Relaxed surfaces of TiIn (P4/mmm)

Miller indices refer to the conventional cell with roughly a = 3.0 Å, c = 4.2 Å. A slab's termination, or an adsorbate's site, needn't be the most stable one. Unless it was free, the lattice is the bulk crystal's, which may come from another functional.

A (101) slab (6 In and 6 Ti atoms), relaxed in PBEsol:
12
Lattice="2.9585 0 0 0 5.144 0 0 0 26.8011" pbc="T T F"
In 1.479 0.708 7.138
Ti 0 3.242 7.508
Ti 0 1.693 9.792
In 1.479 4.292 9.764
Ti 0 0.027 12.177
In 1.479 2.606 12.194
In 1.479 0.915 14.607
Ti 0 3.494 14.625
Ti 0 1.828 17.01
In 1.479 4.372 17.037
Ti 0 0.279 19.293
In 1.479 2.813 19.663

A (110) slab (7 In and 7 Ti atoms), relaxed in PBEsol:
14
Lattice="4.184 0 0 0 4.208 0 0 0 27.252" pbc="T T F"
In 0 2.104 7.199
Ti 2.092 0 7.48
In 2.092 2.104 9.417
Ti 0 0 9.467
Ti 2.092 0 11.547
In 0 2.104 11.534
Ti 0 0 13.626
In 2.092 2.104 13.626
Ti 2.092 0 15.705
In 0 2.104 15.718
Ti 0 0 17.785
In 2.092 2.104 17.835
Ti 2.092 0 19.772
In 0 2.104 20.053

A (211) slab (24 In and 24 Ti atoms), relaxed in PBEsol:
48
Lattice="5.9341 0 0 -2.916 9.8353 0 0 0 29.8461" pbc="T T F"
In 1.81 9.326 7.311
Ti -1.174 9.299 7.69
In 3.123 1.845 8.414
In -1.447 6.59 8.505
Ti 1.501 6.767 8.739
Ti 0.161 1.659 8.754
In 1.491 4.033 9.653
Ti 4.493 4.018 9.875
In 3.078 8.863 9.945
Ti 0.131 8.928 9.965
Ti 1.525 1.334 11.142
In 4.475 1.342 11.12
In -0.01 6.227 11.133
Ti 2.95 6.229 11.153
In 2.959 3.571 12.34
Ti 0.017 3.569 12.384
In -1.446 8.46 12.447
Ti 1.511 8.477 12.442
Ti 2.963 0.876 13.639
In -0.008 0.876 13.66
Ti -1.481 5.787 13.671
In 1.487 5.795 13.663
Ti 1.489 3.113 14.882
In 4.445 3.107 14.885
In 0.014 8.025 14.961
Ti 2.97 8.019 14.964
In 1.449 0.421 16.186
Ti 4.413 0.42 16.207
Ti 0.006 5.345 16.176
In 2.972 5.337 16.183
In -0.029 2.672 17.399
Ti 2.948 2.655 17.405
Ti -1.492 7.563 17.462
In 1.5 7.561 17.506
Ti 1.509 4.903 18.693
In 4.469 4.905 18.713
In -0.016 9.79 18.726
Ti 2.934 9.798 18.704
Ti 4.328 2.204 19.882
In 1.381 2.269 19.901
Ti -0.034 7.114 19.971
In 2.968 7.099 20.193
Ti 2.958 4.365 21.107
Ti -1.636 9.473 21.092
In -0.028 4.542 21.341
In 1.336 9.287 21.432
Ti -0.301 1.833 22.156
In 2.649 1.806 22.536

A (201) slab (22 In and 22 Ti atoms), relaxed in PBEsol:
44
Lattice="2.9585 0 0 0 17.8419 0 0 0 30.051" pbc="T T F"
Ti 0 17.526 7.679
In 1.479 15.069 7.895
In 1.479 6.349 8.063
Ti 0 3.995 8.948
Ti 0 12.759 8.96
In 1.479 10.277 9.212
In 1.479 1.529 9.299
Ti 0 7.875 10.149
Ti 0 16.816 10.164
In 1.479 5.473 10.928
In 1.479 14.364 10.861
Ti 0 2.974 11.562
Ti 0 11.851 11.551
In 1.479 0.516 12.2
In 1.479 9.401 12.172
Ti 0 15.895 12.93
Ti 0 6.961 12.996
In 1.479 13.406 13.624
In 1.479 4.481 13.677
Ti 0 1.988 14.31
Ti 0 10.897 14.276
In 1.479 8.453 15.026
In 1.479 17.374 15.026
Ti 0 14.918 15.741
Ti 0 6.009 15.775
In 1.479 3.5 16.427
In 1.479 12.425 16.374
Ti 0 1.011 17.121
Ti 0 9.945 17.055
In 1.479 7.505 17.879
In 1.479 16.39 17.851
Ti 0 5.055 18.5
Ti 0 13.932 18.489
In 1.479 11.432 19.123
In 1.479 2.542 19.19
Ti 0 0.09 19.887
Ti 0 9.031 19.902
In 1.479 6.629 20.839
In 1.479 15.377 20.752
Ti 0 4.147 21.091
Ti 0 12.911 21.103
In 1.479 10.557 21.988
In 1.479 1.837 22.156
Ti 0 17.222 22.372
